Relaxed structures: amorphous Al0.8B0.2O0.6N0.6 on GaN

The learned potential PET-MAD made the insulator by melting and quenching. DFT then relaxed each cell, the stacks only partly.

A periodic stack with two interfaces, and hydrogen caps where the channel is cut (Al52B13Ga120H18N163O42), relaxed in r2SCAN:
408
Lattice="9.5674 5.5237 0 -9.5674 5.5237 0 0 0 46.9069" pbc="T T T"
Ga -9.482 5.494 0.01
Ga -3.186 5.501 0.012
Ga -4.749 8.206 0.043
Ga 1.54 8.303 0.035
Ga 0.024 5.455 0.147
Ga 6.434 5.487 0.119
Ga 4.759 8.266 0.103
N 0.03 1.854 0.6
N -4.784 4.606 0.646
N 1.666 4.584 0.625
N -6.377 7.322 0.555
N 3.161 7.295 0.569
N -1.533 10.059 0.633
N 4.844 4.544 0.668
N -7.915 4.598 0.695
N -1.603 4.564 0.661
N -3.159 7.312 0.677
N -0.021 7.293 0.701
N 6.382 7.34 0.668
Ga -6.386 7.349 2.538
Ga -3.185 1.843 2.614
Ga 0.009 1.847 2.563
Ga -7.957 4.609 2.597
Ga -4.795 4.618 2.581
Ga -1.604 4.597 2.608
Ga 1.616 4.595 2.581
Ga 4.785 4.596 2.603
Ga 3.176 7.348 2.561
Ga -3.183 7.359 2.61
Ga -0.006 7.361 2.621
Ga -1.578 10.112 2.592
N 0 0 3.237
N -4.784 2.762 3.237
N -1.595 2.762 3.237
N 1.595 2.762 3.237
N 4.784 2.762 3.237
N -6.378 5.524 3.237
N -3.189 5.524 3.237
N 0 5.524 3.237
N 3.189 5.524 3.237
N 6.378 5.524 3.237
N -1.595 8.286 3.237
N 1.595 8.286 3.237
Ga 0 0 5.194
Ga -4.784 2.762 5.194
Ga -1.595 2.762 5.194
Ga 1.595 2.762 5.194
Ga 4.784 2.762 5.194
Ga -6.378 5.524 5.194
Ga -3.189 5.524 5.194
Ga 0 5.524 5.194
Ga 3.189 5.524 5.194
Ga 6.378 5.524 5.194
Ga -1.595 8.286 5.194
Ga 1.595 8.286 5.194
N -3.189 1.841 5.835
N 0 1.841 5.835
N 3.189 1.841 5.835
N -7.973 4.603 5.835
N -4.784 4.603 5.835
N -1.595 4.603 5.835
N 1.595 4.603 5.835
N 4.784 4.603 5.835
N 7.973 4.603 5.835
N -3.189 7.365 5.835
N 0 7.365 5.835
N 3.189 7.365 5.835
Ga -3.189 1.841 7.792
Ga 0 1.841 7.792
Ga 3.189 1.841 7.792
Ga -7.973 4.603 7.792
Ga -4.784 4.603 7.792
Ga -1.595 4.603 7.792
Ga 1.595 4.603 7.792
Ga 4.784 4.603 7.792
Ga 7.973 4.603 7.792
Ga -3.189 7.365 7.792
Ga 0 7.365 7.792
Ga 3.189 7.365 7.792
N 0 0 8.432
N -4.784 2.762 8.432
N -1.595 2.762 8.432
N 1.595 2.762 8.432
N 4.784 2.762 8.432
N -6.378 5.524 8.432
N -3.189 5.524 8.432
N 0 5.524 8.432
N 3.189 5.524 8.432
N 6.378 5.524 8.432
N -1.595 8.286 8.432
N 1.595 8.286 8.432
Ga 0 0 10.389
Ga -4.784 2.762 10.389
Ga -1.595 2.762 10.389
Ga 1.595 2.762 10.389
Ga 4.784 2.762 10.389
Ga -6.378 5.524 10.389
Ga -3.189 5.524 10.389
Ga 0 5.524 10.389
Ga 3.189 5.524 10.389
Ga 6.378 5.524 10.389
Ga -1.595 8.286 10.389
Ga 1.595 8.286 10.389
N -3.189 1.841 11.029
N 0 1.841 11.029
N 3.189 1.841 11.029
N -7.973 4.603 11.029
N -4.784 4.603 11.029
N -1.595 4.603 11.029
N 1.595 4.603 11.029
N 4.784 4.603 11.029
N 7.973 4.603 11.029
N -3.189 7.365 11.029
N 0 7.365 11.029
N 3.189 7.365 11.029
H -3.189 1.841 12.049
H 0 1.841 12.049
H 3.189 1.841 12.049
H -7.973 4.603 12.049
H -1.595 4.603 12.049
H 4.784 4.603 12.049
H -3.189 7.365 12.049
H 0 7.365 12.049
H 3.189 7.365 12.049
H -3.189 1.841 16.009
H 0 1.841 16.009
H 3.189 1.841 16.009
H -7.973 4.603 16.009
H -1.595 4.603 16.009
H 4.784 4.603 16.009
H -3.189 7.365 16.009
H 0 7.365 16.009
H 3.189 7.365 16.009
N -3.189 1.841 17.029
N 0 1.841 17.029
N 3.189 1.841 17.029
N -7.973 4.603 17.029
N -4.784 4.603 17.029
N -1.595 4.603 17.029
N 1.595 4.603 17.029
N 4.784 4.603 17.029
N 7.973 4.603 17.029
N -3.189 7.365 17.029
N 0 7.365 17.029
N 3.189 7.365 17.029
Ga 0 0 17.669
Ga -4.784 2.762 17.669
Ga -1.595 2.762 17.669
Ga 1.595 2.762 17.669
Ga 4.784 2.762 17.669
Ga -6.378 5.524 17.669
Ga -3.189 5.524 17.669
Ga 0 5.524 17.669
Ga 3.189 5.524 17.669
Ga 6.378 5.524 17.669
Ga -1.595 8.286 17.669
Ga 1.595 8.286 17.669
N 0 0 19.626
N -4.784 2.762 19.626
N -1.595 2.762 19.626
N 1.595 2.762 19.626
N 4.784 2.762 19.626
N -6.378 5.524 19.626
N -3.189 5.524 19.626
N 0 5.524 19.626
N 3.189 5.524 19.626
N 6.378 5.524 19.626
N -1.595 8.286 19.626
N 1.595 8.286 19.626
Ga -3.189 1.841 20.266
Ga 0 1.841 20.266
Ga 3.189 1.841 20.266
Ga -7.973 4.603 20.266
Ga -4.784 4.603 20.266
Ga -1.595 4.603 20.266
Ga 1.595 4.603 20.266
Ga 4.784 4.603 20.266
Ga 7.973 4.603 20.266
Ga -3.189 7.365 20.266
Ga 0 7.365 20.266
Ga 3.189 7.365 20.266
N -3.189 1.841 22.223
N 0 1.841 22.223
N 3.189 1.841 22.223
N -7.973 4.603 22.223
N -4.784 4.603 22.223
N -1.595 4.603 22.223
N 1.595 4.603 22.223
N 4.784 4.603 22.223
N 7.973 4.603 22.223
N -3.189 7.365 22.223
N 0 7.365 22.223
N 3.189 7.365 22.223
Ga 0 0 22.863
Ga -4.784 2.762 22.863
Ga -1.595 2.762 22.863
Ga 1.595 2.762 22.863
Ga 4.784 2.762 22.863
Ga -6.378 5.524 22.863
Ga -3.189 5.524 22.863
Ga 0 5.524 22.863
Ga 3.189 5.524 22.863
Ga 6.378 5.524 22.863
Ga -1.595 8.286 22.863
Ga 1.595 8.286 22.863
N 0 0 24.82
N -4.784 2.762 24.82
N -1.595 2.762 24.82
N 1.595 2.762 24.82
N 4.784 2.762 24.82
N -6.378 5.524 24.82
N -3.189 5.524 24.82
N 0 5.524 24.82
N 3.189 5.524 24.82
N 6.378 5.524 24.82
N -1.595 8.286 24.82
N 1.595 8.286 24.82
Ga 3.164 1.833 25.441
Ga 7.966 4.609 25.412
Ga -3.172 7.361 25.412
Ga 0.008 7.368 25.422
Ga -3.184 1.879 25.519
Ga -0.027 1.861 25.52
Ga -7.976 4.608 25.476
Ga -4.796 4.607 25.495
Ga -1.594 4.587 25.461
Ga 1.613 4.604 25.494
Ga 4.777 4.645 25.461
Ga 3.19 7.352 25.473
N 7.935 4.635 27.316
N 0.003 7.406 27.328
N 3.169 1.877 27.424
N -1.613 4.621 27.372
N 1.637 4.596 27.441
N -7.993 4.653 27.445
N 3.172 7.325 27.39
N -3.18 7.418 27.386
N -0.086 1.893 27.498
N -3.223 1.958 27.465
N -4.835 4.682 27.477
N 4.772 4.666 27.481
Ga 4.779 2.805 27.716
Ga 0.002 5.544 27.938
Ga -1.56 8.357 27.945
Ga -3.18 5.553 27.998
Ga 6.417 5.603 28.05
Ga 9.501 5.553 27.981
Ga 1.609 8.277 28.004
Ga -4.876 2.814 28.113
Ga 1.553 2.769 28.144
Ga -6.431 5.591 28.141
Ga -1.681 2.893 28.348
Ga 3.164 5.541 28.267
N 0.066 5.583 29.791
O -2.87 5.857 29.772
O -1.251 8.27 29.799
O -0.5 10.7 29.791
N 6.592 5.875 29.89
N 1.703 8.305 29.902
N 1.514 2.642 30.033
O -6.692 5.954 30.017
N 4.352 8.353 29.972
N -1.665 3.36 30.302
N 3.293 5.675 30.305
B 7.918 5.798 30.403
Al -1.364 6.628 30.398
B 3.029 8.583 30.491
B 2.217 1.569 30.634
Al 4.957 6.669 30.583
Al 0.215 3.897 30.689
Al 1.4 6.433 30.724
Al 0.122 9.133 30.665
Al -2.853 4.841 31.299
O -1.257 0.901 31.589
Al -2.284 2.314 31.733
O 2.895 9.085 31.836
Al 3.001 4.662 31.888
Al -6.141 5.31 31.94
O -4.413 5.494 31.978
O -7.054 6.939 31.998
N 0.298 7.405 31.969
N 1.197 4.748 32.09
N -2.008 6.414 32.138
O 5.709 7.094 32.109
O 0.398 9.99 32.198
B -1.055 7.387 32.621
O -2.329 3.763 32.733
Al 1.387 8.708 33.032
Al 8.871 5.581 33.168
Al -3.588 6.591 33.231
N 4.029 4.972 33.314
Al 0.572 5.838 33.417
Al 5.659 5.973 33.521
O -1.261 8.237 33.61
O -4.033 8.195 33.651
Al 2.053 1.299 33.833
N 7.242 5.202 33.806
O -6.438 5.3 33.76
O 0.378 1.185 33.872
N 1.748 7.065 34.174
Al -2.173 4.308 34.43
Al -2.638 9.076 34.511
O -0.677 5.442 34.649
Al 4.158 3.559 34.714
Al 3.241 6.107 34.653
O 4.773 7.097 34.671
O 1.24 9.283 34.739
O 3.009 2.271 34.825
N -3.594 5.535 34.773
Al -5.292 4.864 34.992
B 1.176 8.006 35.163
N -2.262 3.009 35.641
N 5.55 4.056 35.892
N 2.971 4.876 35.941
O -2.047 7.865 35.913
Al -3.918 2.364 36.026
Al -0.929 6.532 36.13
O 0.491 7.64 36.301
N -4.927 4.054 36.588
Al -3.59 5.456 36.796
Al 4.509 5.093 37.04
Al -3.243 8.426 37.008
Al -1.371 3.478 37.13
Al 2.157 4.036 37.332
N -1.75 5.352 37.389
N 4.914 6.892 37.418
O -4.117 6.966 37.694
Al 0.171 9.006 37.724
N 0.412 3.045 37.781
Al 3.76 8.5 37.905
N 1.999 9.141 38.018
N -0.599 10.68 38.192
O -2.09 2.376 38.383
Al -0.468 1.439 38.498
N 3.757 3.833 38.455
O 1.699 5.266 38.612
O -0.76 7.764 38.571
O -3.094 9.08 38.646
Al -1.463 6.277 39.012
Al 5.831 7.359 39.011
Al -4.579 8.154 39.099
Al 0.542 4.14 39.265
B 1.932 9.485 39.305
Al 7.659 4.634 39.382
N 4.342 8.287 39.632
Al 3.048 4.805 39.927
O -0.5 5.233 40.211
O -2.783 5.94 40.225
N 6.479 6.005 40.173
O -0.343 1.851 40.324
N 1.888 9.567 40.629
O 1.634 3.779 40.688
N -4.258 7.779 40.905
Al 3.1 8.115 40.943
O -0.981 9.76 40.851
O 2.411 6.259 41.035
Al -1.912 1.51 41.239
B 5.403 5.877 41.174
B -3.355 6.722 41.219
N 4.545 4.671 41.34
N -2.743 3.119 41.429
Al -1.836 4.682 41.476
Al 0.711 2.533 41.646
Al 0.674 10.56 41.619
B 5.311 3.455 41.723
Al 0.945 5.326 41.849
B -3.946 2.799 42.062
N 4.986 6.987 42.052
N 1.392 1.061 42.369
N -0.298 4.052 42.494
O -2.845 6.284 42.468
Al -1.663 9.779 42.473
N 7.958 6.043 42.699
Al 3.431 6.186 42.715
O 0.405 6.912 42.799
B 1.168 8.14 42.91
N 2.62 8.055 42.912
N -3.355 9.003 42.926
O -4.432 3.806 42.978
O 2.189 4.861 43.128
N 0.29 9.357 43.076
Al -5.986 3.769 44.003
Al -7.843 6.494 44.128
Al -3.192 7.153 44.096
Al -0.165 3.77 44.295
B 2.489 4.204 44.329
Al -3.32 3.729 44.444
Al 5.376 4.284 44.427
Al 8.003 6.404 44.409
Al -0.121 7.058 44.545
B 0.449 9.688 44.508
N 1.607 3.05 44.809
N -6.543 5.346 44.8
N -1.698 2.773 44.93
N 3.64 4.901 44.91
O -3.217 5.436 45.003
N -9.464 5.548 45.01
O -1.707 7.663 44.995
O -0.016 5.397 45.146
O -4.338 8.142 45.129
O -4.783 2.972 45.185
O 6.575 5.439 45.15
N 0.874 8.482 45.209
Ga -6.368 5.458 46.69
Ga 1.639 2.778 46.789
Ga 3.292 5.433 46.776
Ga -1.601 2.739 46.896
Ga -1.582 8.207 46.896

A periodic stack with two interfaces, and hydrogen caps where the channel is cut (Al52B13Ga120H18N163O42), relaxed in r2SCAN:
408
Lattice="9.5674 5.5237 0 -9.5674 5.5237 0 0 0 46.4277" pbc="T T T"
Ga 1.628 2.674 0.016
Ga -1.495 2.756 0.042
Ga 3.261 5.498 0.002
Ga 6.409 5.538 0.04
Ga -4.776 8.266 -0.001
Ga 1.642 8.272 0.057
Ga -4.704 2.743 0.195
Ga -6.334 5.486 0.201
N 1.638 4.565 0.525
N 0.015 7.357 0.522
N -3.159 7.317 0.561
N -1.589 10.095 0.595
N 1.596 10.104 0.648
N 0.057 1.77 0.678
N -3.109 1.854 0.712
N -4.718 4.58 0.696
N -1.466 4.607 0.664
N 4.824 4.582 0.671
N -6.351 7.331 0.706
N 3.228 7.34 0.695
Ga 1.589 4.603 2.544
Ga -3.177 7.361 2.535
Ga -0.015 7.358 2.521
Ga -3.17 1.84 2.635
Ga 0.005 1.83 2.606
Ga 3.193 1.849 2.631
Ga -4.763 4.605 2.638
Ga -1.57 4.609 2.583
Ga 4.788 4.6 2.604
Ga 3.188 7.358 2.63
Ga -1.595 10.114 2.559
Ga 1.581 10.124 2.614
N 0 0 3.237
N -4.784 2.762 3.237
N -1.595 2.762 3.237
N 1.595 2.762 3.237
N 4.784 2.762 3.237
N -6.378 5.524 3.237
N -3.189 5.524 3.237
N 0 5.524 3.237
N 3.189 5.524 3.237
N 6.378 5.524 3.237
N -1.595 8.286 3.237
N 1.595 8.286 3.237
Ga 0 0 5.194
Ga -4.784 2.762 5.194
Ga -1.595 2.762 5.194
Ga 1.595 2.762 5.194
Ga 4.784 2.762 5.194
Ga -6.378 5.524 5.194
Ga -3.189 5.524 5.194
Ga 0 5.524 5.194
Ga 3.189 5.524 5.194
Ga 6.378 5.524 5.194
Ga -1.595 8.286 5.194
Ga 1.595 8.286 5.194
N -3.189 1.841 5.835
N 0 1.841 5.835
N 3.189 1.841 5.835
N -7.973 4.603 5.835
N -4.784 4.603 5.835
N -1.595 4.603 5.835
N 1.595 4.603 5.835
N 4.784 4.603 5.835
N 7.973 4.603 5.835
N -3.189 7.365 5.835
N 0 7.365 5.835
N 3.189 7.365 5.835
Ga -3.189 1.841 7.791
Ga 0 1.841 7.791
Ga 3.189 1.841 7.791
Ga -7.973 4.603 7.791
Ga -4.784 4.603 7.791
Ga -1.595 4.603 7.791
Ga 1.595 4.603 7.791
Ga 4.784 4.603 7.791
Ga 7.973 4.603 7.791
Ga -3.189 7.365 7.791
Ga 0 7.365 7.791
Ga 3.189 7.365 7.791
N 0 0 8.432
N -4.784 2.762 8.432
N -1.595 2.762 8.432
N 1.595 2.762 8.432
N 4.784 2.762 8.432
N -6.378 5.524 8.432
N -3.189 5.524 8.432
N 0 5.524 8.432
N 3.189 5.524 8.432
N 6.378 5.524 8.432
N -1.595 8.286 8.432
N 1.595 8.286 8.432
Ga 0 0 10.389
Ga -4.784 2.762 10.389
Ga -1.595 2.762 10.389
Ga 1.595 2.762 10.389
Ga 4.784 2.762 10.389
Ga -6.378 5.524 10.389
Ga -3.189 5.524 10.389
Ga 0 5.524 10.389
Ga 3.189 5.524 10.389
Ga 6.378 5.524 10.389
Ga -1.595 8.286 10.389
Ga 1.595 8.286 10.389
N -3.189 1.841 11.029
N 0 1.841 11.029
N 3.189 1.841 11.029
N -7.973 4.603 11.029
N -4.784 4.603 11.029
N -1.595 4.603 11.029
N 1.595 4.603 11.029
N 4.784 4.603 11.029
N 7.973 4.603 11.029
N -3.189 7.365 11.029
N 0 7.365 11.029
N 3.189 7.365 11.029
H -3.189 1.841 12.049
H 0 1.841 12.049
H 3.189 1.841 12.049
H -7.973 4.603 12.049
H -1.595 4.603 12.049
H 4.784 4.603 12.049
H -3.189 7.365 12.049
H 0 7.365 12.049
H 3.189 7.365 12.049
H -3.189 1.841 16.009
H 0 1.841 16.009
H 3.189 1.841 16.009
H -7.973 4.603 16.009
H -1.595 4.603 16.009
H 4.784 4.603 16.009
H -3.189 7.365 16.009
H 0 7.365 16.009
H 3.189 7.365 16.009
N -3.189 1.841 17.029
N 0 1.841 17.029
N 3.189 1.841 17.029
N -7.973 4.603 17.029
N -4.784 4.603 17.029
N -1.595 4.603 17.029
N 1.595 4.603 17.029
N 4.784 4.603 17.029
N 7.973 4.603 17.029
N -3.189 7.365 17.029
N 0 7.365 17.029
N 3.189 7.365 17.029
Ga 0 0 17.669
Ga -4.784 2.762 17.669
Ga -1.595 2.762 17.669
Ga 1.595 2.762 17.669
Ga 4.784 2.762 17.669
Ga -6.378 5.524 17.669
Ga -3.189 5.524 17.669
Ga 0 5.524 17.669
Ga 3.189 5.524 17.669
Ga 6.378 5.524 17.669
Ga -1.595 8.286 17.669
Ga 1.595 8.286 17.669
N 0 0 19.626
N -4.784 2.762 19.626
N -1.595 2.762 19.626
N 1.595 2.762 19.626
N 4.784 2.762 19.626
N -6.378 5.524 19.626
N -3.189 5.524 19.626
N 0 5.524 19.626
N 3.189 5.524 19.626
N 6.378 5.524 19.626
N -1.595 8.286 19.626
N 1.595 8.286 19.626
Ga -3.189 1.841 20.266
Ga 0 1.841 20.266
Ga 3.189 1.841 20.266
Ga -7.973 4.603 20.266
Ga -4.784 4.603 20.266
Ga -1.595 4.603 20.266
Ga 1.595 4.603 20.266
Ga 4.784 4.603 20.266
Ga 7.973 4.603 20.266
Ga -3.189 7.365 20.266
Ga 0 7.365 20.266
Ga 3.189 7.365 20.266
N -3.189 1.841 22.223
N 0 1.841 22.223
N 3.189 1.841 22.223
N -7.973 4.603 22.223
N -4.784 4.603 22.223
N -1.595 4.603 22.223
N 1.595 4.603 22.223
N 4.784 4.603 22.223
N 7.973 4.603 22.223
N -3.189 7.365 22.223
N 0 7.365 22.223
N 3.189 7.365 22.223
Ga 0 0 22.863
Ga -4.784 2.762 22.863
Ga -1.595 2.762 22.863
Ga 1.595 2.762 22.863
Ga 4.784 2.762 22.863
Ga -6.378 5.524 22.863
Ga -3.189 5.524 22.863
Ga 0 5.524 22.863
Ga 3.189 5.524 22.863
Ga 6.378 5.524 22.863
Ga -1.595 8.286 22.863
Ga 1.595 8.286 22.863
N 0 0 24.82
N -4.784 2.762 24.82
N -1.595 2.762 24.82
N 1.595 2.762 24.82
N 4.784 2.762 24.82
N -6.378 5.524 24.82
N -3.189 5.524 24.82
N 0 5.524 24.82
N 3.189 5.524 24.82
N 6.378 5.524 24.82
N -1.595 8.286 24.82
N 1.595 8.286 24.82
Ga -0.013 1.844 25.438
Ga 3.168 1.86 25.437
Ga -7.967 4.602 25.426
Ga 4.788 4.626 25.44
Ga -4.773 4.591 25.471
Ga -1.596 4.596 25.527
Ga 1.578 4.611 25.498
Ga 7.954 4.6 25.465
Ga -3.186 7.361 25.454
Ga 0.006 7.353 25.49
Ga 3.196 7.388 25.462
Ga 6.349 7.368 25.523
N -7.949 4.66 27.348
N -0.081 1.83 27.361
N 3.09 1.959 27.393
N -4.781 4.649 27.4
N 7.92 4.59 27.416
N 4.755 4.68 27.367
N -3.223 7.388 27.407
N 3.165 7.438 27.363
N 1.522 4.641 27.493
N -0.015 7.335 27.452
N 6.257 7.382 27.473
N -1.632 4.572 27.558
Ga 4.73 2.855 27.891
Ga -6.354 5.636 27.894
Ga 3.163 5.615 27.945
Ga -0.019 11.032 27.892
Ga -1.611 8.272 28.027
Ga 1.596 8.331 28.05
Ga -1.689 2.668 28.115
Ga 1.431 2.799 28.087
Ga -3.237 5.545 28.1
Ga 6.321 5.55 28.178
Ga -4.873 2.845 28.294
Ga -0.064 5.527 28.257
O 4.767 2.978 29.738
O -6.033 5.935 29.747
O 0.606 2.846 29.817
N 3.114 5.906 29.816
O 0.045 10.888 29.755
O -1.776 1.962 29.872
O -1.29 8.105 29.919
N 1.619 8.633 29.913
O -3.265 5.961 29.956
N -5.264 3.125 30.105
N 6.39 5.408 30.078
O -0.371 5.447 30.25
Al -6.552 4.397 30.43
Al -0.005 9.242 30.47
B 2.782 4.965 30.637
Al -4.719 6.907 30.574
Al -0.139 1.358 30.656
B 7.193 6.424 30.679
Al 2.968 7.521 30.66
Al 5.743 3.949 30.894
Al -1.812 6.56 30.875
Al 0.473 4.063 31.214
N 2.329 4.039 31.458
O -3.28 7.88 31.569
B 3.445 3.296 31.94
O -7.395 4.868 31.895
N 7.95 6.381 31.893
O -5.961 7.466 31.871
O 0.832 1.593 32.102
O -0.243 9.35 32.231
O 4.553 4.088 32.309
N 2.297 7.602 32.443
O -1.932 6.199 32.693
Al -7.185 6.454 32.821
Al 1.393 9.155 32.918
N -0.029 3.979 32.99
Al -0.714 2.164 33.137
Al 8.283 5.051 33.136
O 5.401 6.441 33.325
B 2.483 6.6 33.287
Al -2.907 7.632 33.308
O -5.734 5.484 33.59
O -2.239 3.068 33.687
Al -1.573 4.793 33.848
Al 4.483 5.128 33.831
O -2.344 9.349 33.835
N 2.662 5.509 34.02
O -0.526 0.713 34.285
Al -3.609 2.184 34.331
Al 1.08 4.596 34.426
N 2.214 1.756 34.538
N -3.966 7.555 34.726
N 1.418 9.71 34.671
Al -6.254 4.3 34.83
Al -5.567 6.78 34.884
O -0.291 5.612 34.989
N -4.938 3.124 35.206
Al -8.538 6.098 35.262
O 4.815 4.543 35.486
O -2.623 4.976 35.478
Al -3.2 9.019 35.494
N 6.442 6.884 35.994
O -5.648 5.464 36.131
O 1.738 4.272 36.156
Al -4.129 4.551 36.242
Al 0.279 9.353 36.175
Al -1.183 5.172 36.486
O -0.47 3.529 36.623
Al 3.414 4.922 36.576
Al 4.789 7.598 36.733
N -1.809 9.196 36.731
B 0.851 3.504 36.946
N -8.879 5.469 37.016
B 7.271 6.821 36.98
N 3.492 6.534 37.383
N 0.84 8.133 37.391
N -4.013 3.557 37.82
Al -0.937 7.868 37.892
B -5.014 8.069 37.874
N 3.677 3.62 37.952
N -4.142 7.156 37.977
N 1.25 2.754 38.085
N -1.43 6.047 38.096
Al 0.255 1.226 38.248
N -1.742 1.208 38.25
Al 7.491 4.698 38.379
Al 2.105 7.22 38.394
Al 1.012 9.738 38.635
B 2.422 3.166 38.754
Al -2.705 2.813 38.984
Al -3.112 6.343 39.187
N -0.716 9.281 39.206
Al -5.198 3.806 39.262
N 2.54 8.886 39.51
Al 4.335 4.346 39.641
O 1.144 6.106 39.579
O -8.738 5.855 39.695
N 6.205 4.379 39.821
O -1.473 3.758 39.888
Al -0.649 5.787 39.882
O -4.557 5.344 40.044
N 2.662 3.403 40.126
N -4.158 2.487 40.183
N 3.807 5.907 40.388
N -1.974 6.978 40.499
Al -1.818 8.771 40.523
B 4.797 6.803 40.693
Al 2.113 5.444 41.023
Al 0.099 0.083 41.273
Al 2.27 8.754 41.39
Al 2.016 2.631 41.641
Al -0.947 3.455 41.552
Al 6.308 5.091 41.603
Al -5.127 5.695 41.696
N 8.072 4.763 41.847
N 0.079 5.005 41.755
N 0.21 1.943 42.003
Al -4.019 2.956 41.979
O 5.487 6.643 42.064
O 2.049 7.073 42.104
O -6.483 6.809 42.245
O 0.973 9.763 42.175
N -5.658 3.888 42.251
N -2.53 3.824 42.629
O 5.436 3.896 42.553
O 2.533 4.125 42.553
N -3.821 6.31 42.817
B 0.13 5.363 43.055
B -3.113 5.228 43.315
Al -0.703 9.664 43.395
Al 3.978 4.231 43.543
Al -3.455 8.004 43.53
Al 1.994 6.709 43.821
Al 0.047 1.69 43.872
Al -6.112 3.743 44.011
Al -6.31 6.965 44.029
B -2.13 3.665 44.078
N 0.459 5.758 44.297
N -1.806 8.483 44.294
O 9.421 5.505 44.488
N 3.55 5.845 44.471
B 4.797 6.617 44.533
O 1.661 2.066 44.625
N -1.232 2.747 44.617
N 4.463 2.726 44.569
N -2.792 4.838 44.643
O 2.029 8.332 44.601
O -6.194 5.34 44.748
O 5.969 5.989 44.721
O 4.719 8.058 44.659
Ga 0.049 5.516 46.212
Ga -1.614 8.273 46.156
Ga -3.084 5.449 46.391
Ga -0.005 11.004 46.404
